Relaxed surfaces of AlGaSb2 (R3m)

Miller indices refer to the conventional cell with roughly a = 4.3 Å, c = 21.2 Å. A slab's termination, or an adsorbate's site, needn't be the most stable one. Unless it was free, the lattice is the bulk crystal's, which may come from another functional.

A (01-18) slab (7 Al, 7 Ga and 14 Sb atoms), relaxed in r2SCAN+rVV10 with the first 12 atoms held:
28
Lattice="4.3373 0 0 0 12.2654 0 0 0 27.298" pbc="T T F"
Ga 0 -0.001 11.482
Sb 2.169 4.594 11.476
Al 0 6.128 11.477
Sb 2.169 10.734 11.487
Sb 0 1.526 13.643
Al 2.169 3.061 13.645
Sb 0 7.667 13.654
Ga 2.169 9.197 13.65
Sb 2.169 4.599 15.822
Ga 0 6.129 15.818
Sb 2.169 10.724 15.811
Al 0 12.258 15.813
Sb 2.169 4.4 6.914
Sb 2.169 10.55 6.866
Ga 0 5.686 7.668
Al 0 11.822 7.654
Al 2.169 9.267 9.223
Sb 0 1.576 9.341
Ga 2.169 3.113 9.258
Sb 0 7.712 9.328
Sb 0 1.59 17.954
Sb 0 7.69 17.973
Ga 2.169 3.132 18.061
Al 2.169 9.242 18.051
Ga 0 11.835 19.617
Al 0 5.667 19.657
Sb 2.169 4.377 20.427
Sb 2.169 10.566 20.391

A (11-20) slab (7 Al, 7 Ga and 14 Sb atoms), relaxed in r2SCAN+rVV10:
28
Lattice="7.5086 0 0 -2.5054 7.0823 0 0 0 27.2918" pbc="T T F"
Sb 5.078 4.357 6.844
Sb 2.612 0.826 6.897
Ga 2.801 3.334 7.661
Al -2.201 6.86 7.653
Ga 3.654 0.066 9.24
Al 6.145 3.62 9.193
Sb 6.157 0.954 9.322
Sb 1.159 4.492 9.344
Sb 4.941 4.466 11.442
Al 7.432 0.049 11.489
Sb 2.445 0.93 11.462
Ga 2.44 3.585 11.5
Ga 3.68 0.05 13.646
Sb 6.173 0.938 13.646
Al 6.173 3.597 13.646
Sb 1.181 4.481 13.646
Al 7.432 0.049 15.803
Sb 2.445 0.93 15.83
Ga 2.44 3.585 15.792
Sb 4.941 4.466 15.85
Sb 1.159 4.492 17.948
Sb 6.157 0.954 17.97
Ga 3.654 0.066 18.052
Al 6.145 3.62 18.099
Ga 2.801 3.334 19.631
Al -2.201 6.86 19.639
Sb 2.612 0.826 20.395
Sb 5.078 4.357 20.448

A (11-26) slab (7 Al, 7 Ga and 14 Sb atoms), relaxed in r2SCAN+rVV10 with the first 12 atoms held:
28
Lattice="7.5124 0 0 2.5041 8.3019 0 0 0 25.8413" pbc="T T F"
Sb 5.008 0.744 10.838
Sb 6.26 4.907 10.845
Al 2.504 1.5 11.301
Ga 3.756 5.657 11.305
Sb 2.504 3.774 12.694
Sb 3.756 7.913 12.687
Al 6.26 0.367 13.151
Ga 7.512 4.524 13.154
Sb 6.26 2.641 14.544
Sb 7.512 6.78 14.537
Ga 3.756 3.391 15.003
Al 5.008 7.536 15
Sb 5.343 3.664 6.947
Sb 6.15 6.482 6.968
Al 3.003 3.75 8.096
Ga 4.12 7.658 8.065
Sb 1.298 1.854 8.888
Sb 2.306 6.082 9.054
Al 6.209 2.708 9.352
Ga 7.271 6.819 9.401
Sb 2.424 1.55 16.343
Sb 3.703 5.642 16.347
Ga 7.388 2.299 16.959
Al 8.733 6.443 16.984
Ga 3.971 0.114 17.93
Al 5.776 5.973 17.947
Sb 6.467 0.357 18.492
Sb 7.762 4.427 18.498

A (01-15) slab (6 Al, 6 Ga and 12 Sb atoms), relaxed in r2SCAN+rVV10 with the first 12 atoms held:
24
Lattice="4.3373 0 0 2.1686 9.4499 0 0 0 30.1148" pbc="T T F"
Ga 4.337 0.994 11.365
Sb 4.337 8.956 11.72
Al 2.169 4.47 12.767
Sb 4.337 2.977 13.118
Ga 4.337 7.956 14.178
Sb 2.169 6.467 14.534
Al 4.337 1.982 15.581
Sb 2.169 0.488 15.932
Ga 2.169 5.467 16.992
Sb 4.337 3.979 17.347
Al 4.337 8.943 18.395
Sb 2.169 7.45 18.745
Sb 4.337 7.676 7.224
Al 2.169 9.08 7.703
Ga 2.169 3.484 8.72
Sb 4.337 2.013 8.84
Al 4.337 7.044 9.842
Sb 2.169 5.556 10.311
Ga 4.337 3.135 19.914
Sb 2.169 1.573 20.062
Al 2.169 6.397 21.261
Sb 4.337 4.893 21.824
Ga 4.337 9.386 22.114
Sb 2.169 8.339 23.148
